Relaxed structures from a DFT study of these cases:
- interstitial N in TiAl3 (I4/mmm)
- a neutral Al vacancy in TiAl3 (I4/mmm); the lowest of the inequivalent Al sites
- N trapped at a vacancy of Al in TiAl3 (I4/mmm); the lowest of the inequivalent Al sites
- a neutral Ti vacancy in TiAl3 (I4/mmm)
- N trapped at a vacancy of Ti in TiAl3 (I4/mmm)
- N migration by the interstitial mechanism in TiAl3 (I4/mmm)

They can include metastable forms, forms that only their symmetry keeps from distorting, and reference structures, such as a clean host or a free molecule. Many lattices were held, and may come from another functional. Learned potentials proposed many of the starting structures, and made any amorphous part.

A supercell (81 Al, 1 N and 27 Ti atoms), relaxed in r2SCAN:
109
Lattice="-11.4657 0 0 0 11.4657 0 5.7329 -5.7329 -12.8346" pbc="T T T"
N 3.822 5.733 -12.83
Al -5.698 -3.81 -10.679
Al -1.911 -3.81 -10.689
Al 1.876 -3.81 -10.68
Al -3.817 -1.898 -10.693
Al -0.006 -1.899 -10.693
Al 3.821 -1.906 -10.694
Al -5.732 0.001 -10.694
Al -1.911 0 -10.692
Al 1.91 0 -10.694
Al -3.816 1.9 -10.693
Al -0.005 1.899 -10.693
Al 3.822 1.906 -10.694
Al -5.698 3.811 -10.68
Al -1.91 3.811 -10.689
Al 1.876 3.811 -10.679
Al -3.796 5.734 -10.683
Al -0.026 5.733 -10.683
Al 3.822 5.733 -10.63
Ti -3.816 -3.816 -8.553
Ti -0.005 -3.817 -8.553
Ti 3.822 -3.833 -8.579
Al -5.734 -1.913 -8.555
Al 1.912 -1.913 -8.555
Ti -3.826 0 -8.556
Ti 0.004 0.001 -8.556
Ti 3.822 0.001 -8.557
Al -5.734 1.914 -8.556
Al 1.912 1.914 -8.555
Ti -3.817 3.818 -8.553
Ti -0.006 3.817 -8.553
Ti 3.822 3.834 -8.579
Al -1.911 -1.905 -8.548
Al -1.911 1.906 -8.548
Al -5.713 5.734 -8.531
Al -1.911 5.734 -8.544
Al 1.891 5.733 -8.531
Al -7.644 -1.912 -6.424
Al -3.824 -1.911 -6.416
Al 0.001 -1.911 -6.416
Al -5.737 0 -6.423
Al -1.911 0.001 -6.414
Al 1.915 0.001 -6.423
Al -7.643 1.914 -6.423
Al -3.823 1.912 -6.416
Al 0.001 1.912 -6.416
Al -5.732 3.822 -6.421
Al -1.911 3.82 -6.413
Al 1.909 3.822 -6.42
Al -7.644 5.733 -6.422
Al -3.818 5.734 -6.413
Al -0.004 5.733 -6.413
Al -5.731 7.645 -6.42
Al -1.911 7.646 -6.413
Al 1.91 7.645 -6.42
Ti -1.911 -1.899 -4.258
Al -7.644 0 -4.292
Al -3.842 0 -4.305
Al 0.02 0.001 -4.305
Ti -9.549 1.917 -4.283
Ti -5.738 1.916 -4.283
Ti -1.911 1.901 -4.258
Al -7.643 3.828 -4.289
Al -3.821 3.82 -4.28
Al -0.001 3.819 -4.281
Ti -5.728 5.734 -4.28
Ti -1.911 5.733 -4.279
Ti 1.906 5.733 -4.28
Al -7.644 7.639 -4.289
Al -3.821 7.647 -4.281
Al -0.001 7.647 -4.28
Ti -5.738 9.55 -4.283
Ti -9.55 9.551 -4.283
Al -9.529 0.001 -2.153
Al -5.759 0 -2.153
Al -1.911 0 -2.207
Al -3.857 1.922 -2.156
Al 0.034 1.922 -2.156
Al -3.856 9.544 -2.156
Al 0.035 9.544 -2.156
Al -7.644 1.923 -2.147
Al -9.55 3.834 -2.143
Al -5.738 3.834 -2.143
Al -1.911 3.828 -2.142
Al -7.644 5.734 -2.144
Al -3.822 5.733 -2.142
Al 0.001 5.733 -2.142
Al -9.549 7.633 -2.143
Al -5.738 7.632 -2.143
Al -1.91 7.639 -2.142
Al -7.643 9.544 -2.147
Ti -11.383 0.002 -0.001
Ti -7.643 0.001 -0.001
Ti -3.904 -0.001 -0.001
Al -9.519 1.944 -0.001
Al -5.768 1.943 -0.001
Al -1.911 1.967 -0.002
Ti -11.461 3.82 -0.001
Ti -7.644 3.845 -0.001
Ti -3.826 3.819 -0.001
Al -9.556 5.734 -0.001
Al -5.731 5.733 -0.001
Al -1.911 5.733 -0.001
Ti -11.462 7.647 -0.001
Ti -7.643 7.622 -0.001
Ti -3.826 7.646 -0.001
Al -9.519 9.524 -0.001
Al -5.768 9.523 -0.001
Al -1.911 9.499 -0.001

A supercell (80 Al, 1 N and 27 Ti atoms), relaxed in r2SCAN:
108
Lattice="-11.4657 0 0 0 11.4657 0 5.7329 -5.7329 -12.8346" pbc="T T T"
N 3.822 -1.868 -12.833
Al -5.681 -3.84 -10.695
Al -1.91 -3.829 -10.688
Al 1.861 -3.841 -10.695
Al 3.821 -1.983 -10.743
Al -3.795 -1.908 -10.685
Al -0.026 -1.91 -10.684
Al -5.707 0.007 -10.682
Al -1.91 0.011 -10.685
Al 1.885 0.007 -10.682
Al -3.817 1.92 -10.688
Al -0.004 1.919 -10.688
Al 3.822 1.919 -10.697
Al -5.731 3.823 -10.697
Al -1.911 3.814 -10.687
Al 1.91 3.823 -10.697
Al -3.805 5.717 -10.693
Al -0.015 5.716 -10.693
Al 3.823 5.756 -10.743
Ti 3.821 -3.819 -8.6
Al -5.719 -1.921 -8.562
Al 1.897 -1.921 -8.562
Ti -3.819 0.004 -8.551
Ti -0.001 0.003 -8.551
Ti 3.822 -0.02 -8.591
Al -5.737 1.907 -8.556
Al 1.916 1.907 -8.557
Ti -3.823 3.816 -8.55
Ti 0.002 3.818 -8.551
Ti 3.822 3.829 -8.564
Al -5.731 5.734 -8.57
Al 1.911 5.734 -8.57
Ti -3.814 7.634 -8.552
Ti -0.007 7.634 -8.552
Al -1.911 -1.912 -8.546
Al -1.91 1.912 -8.537
Al -1.911 5.723 -8.549
Al -7.644 -1.915 -6.436
Al -3.82 -1.912 -6.418
Al -0.001 -1.912 -6.417
Al -5.734 -0.005 -6.426
Al -1.91 0.001 -6.407
Al 1.913 -0.004 -6.425
Al -7.644 1.907 -6.423
Al -3.825 1.907 -6.408
Al 0.003 1.907 -6.408
Al -5.734 3.821 -6.418
Al -1.911 3.818 -6.399
Al 1.913 3.821 -6.418
Al -7.643 5.734 -6.428
Al -3.819 5.728 -6.41
Al -0.001 5.728 -6.409
Al -5.729 7.64 -6.427
Al -1.911 7.64 -6.412
Al 1.908 7.64 -6.427
Ti -1.911 -1.904 -4.271
Al -7.643 -0.01 -4.286
Al -3.822 0.001 -4.266
Al 0.002 0.001 -4.266
Ti -9.547 1.902 -4.283
Ti -5.739 1.901 -4.283
Al -7.643 3.821 -4.289
Al -3.836 3.812 -4.274
Al 0.014 3.812 -4.274
Ti -5.733 5.735 -4.284
Ti 1.913 5.736 -4.284
Al -7.642 7.644 -4.298
Al -3.817 7.641 -4.279
Al -0.004 7.64 -4.279
Ti 1.909 9.549 -4.285
Ti -5.73 9.551 -4.284
Ti -1.911 1.913 -4.236
Ti -1.911 5.713 -4.245
Al -9.528 3.825 -2.15
Al -5.759 3.823 -2.151
Al -3.848 5.74 -2.153
Al 0.026 5.74 -2.153
Al -9.539 -0.015 -2.142
Al -5.748 -0.016 -2.142
Al -1.91 0.023 -2.092
Al -7.643 1.904 -2.147
Al -3.872 1.892 -2.14
Al 0.051 1.893 -2.14
Al -1.912 3.749 -2.092
Al -7.644 5.744 -2.15
Al -9.55 7.652 -2.147
Al -5.737 7.652 -2.147
Al -1.911 7.652 -2.138
Al -7.644 9.547 -2.148
Al -3.823 9.556 -2.137
Al 0.001 9.556 -2.138
Al -9.559 1.894 0
Al -5.729 1.893 0
Ti -7.642 3.817 0
Ti -11.414 3.857 0
Ti -3.875 3.854 0
Al -9.518 5.764 0
Al -5.768 5.764 -0.001
Al -1.911 5.825 -0.001
Ti -11.454 7.655 0
Ti -7.644 7.656 0
Ti -3.832 7.655 0
Al -9.539 9.547 0
Al -5.748 9.546 0
Al -1.91 9.585 0
Ti -11.438 11.444 0
Ti -3.847 11.446 0
Ti -7.644 11.46 0

A supercell (81 Al, 1 N and 26 Ti atoms), relaxed in r2SCAN:
108
Lattice="-11.4657 0 0 0 11.4657 0 5.7329 -5.7329 -12.8346" pbc="T T T"
Al -5.733 -3.779 -10.675
Al -1.892 -3.802 -10.696
Al 1.892 -3.802 -10.696
Al -3.809 -1.919 -10.7
Al 0 -1.905 -10.691
Al 3.809 -1.918 -10.699
Al -5.733 -0.031 -10.682
Al -1.904 -0.006 -10.696
Al 1.904 -0.006 -10.696
Al -3.81 1.872 -10.694
Al 0 1.906 -10.696
Al 3.809 1.872 -10.693
Al -5.733 3.819 -10.701
Al -1.902 3.812 -10.708
Al 1.901 3.812 -10.708
Al 0 5.735 -10.686
Al -3.745 5.769 -10.658
Al 3.744 5.768 -10.659
Ti -3.816 -3.818 -8.56
Ti 3.817 -3.819 -8.562
Al -5.733 -1.909 -8.56
Ti 3.815 -0.004 -8.55
Al -5.733 1.892 -8.568
Al -1.917 1.913 -8.557
Al 1.917 1.913 -8.556
Ti -3.841 3.828 -8.606
Ti -0.001 3.815 -8.55
Ti 3.84 3.828 -8.607
Al -1.906 5.733 -8.557
Al 1.905 5.732 -8.559
Al -5.732 5.752 -8.581
Al -1.906 -1.909 -8.543
Al 1.906 -1.91 -8.545
Ti -3.816 -0.004 -8.55
Ti 0 0.008 -8.548
Ti -0.001 7.646 -8.544
Al -7.643 -1.908 -6.413
Al -3.823 -1.909 -6.412
Al 0 -1.908 -6.402
Al -5.733 -0.002 -6.419
Al -1.909 0.002 -6.409
Al 1.909 0.003 -6.41
Al -7.64 1.908 -6.425
Al -3.827 1.908 -6.424
Al 0 1.913 -6.417
Al -5.733 3.825 -6.432
Al -1.91 3.825 -6.422
Al 1.91 3.824 -6.422
Al -7.641 5.735 -6.425
Al -3.824 5.735 -6.425
Al -0.001 5.73 -6.415
Al -5.733 7.646 -6.417
Al -1.907 7.641 -6.41
Al 1.906 7.641 -6.41
Al -7.639 0 -4.277
Al -3.827 -0.001 -4.276
Al 0.001 0.02 -4.253
Ti -9.549 1.915 -4.274
Ti -5.733 1.913 -4.29
Ti -1.916 1.914 -4.273
Al -7.639 3.823 -4.291
Al -3.827 3.823 -4.29
Al 0 3.824 -4.274
Ti -9.549 5.729 -4.285
Ti -5.732 5.74 -4.286
Ti -1.917 5.728 -4.284
Al -7.65 7.645 -4.278
Al -3.816 7.646 -4.278
Al 0 7.624 -4.266
Ti -5.734 9.548 -4.284
Ti -9.573 9.56 -4.228
Ti -1.892 9.56 -4.227
Al -9.477 0.036 -2.176
Al -1.988 0.035 -2.175
Al 0 1.953 -2.159
Al 0 5.701 -2.152
Al -5.733 0.002 -2.148
Al -7.625 1.931 -2.139
Al -3.841 1.931 -2.138
Al -9.541 3.814 -2.135
Al -5.733 3.828 -2.143
Al -1.924 3.815 -2.135
Al -7.637 5.727 -2.138
Al -3.829 5.727 -2.139
Al -9.542 7.605 -2.14
Al -5.733 7.639 -2.138
Al -1.924 7.605 -2.141
Al -7.634 9.545 -2.126
Al -3.831 9.545 -2.126
Al 0 9.552 -2.134
Ti -7.625 0.017 0
Ti -3.841 0.017 0
Al -9.659 1.799 0
Al -1.808 1.801 0
Al -5.733 1.916 0
Ti -7.65 3.793 0
Ti -3.816 3.794 0
Ti 0 3.829 0
Al -9.527 5.691 0
Al -5.733 5.732 0
Al -1.94 5.69 0
Ti -0.001 7.569 0
Ti -7.673 7.655 0
Ti -3.793 7.654 0
Al -5.732 9.551 0
N 0 9.595 0
Al -9.559 9.685 0
Al -1.906 9.685 0
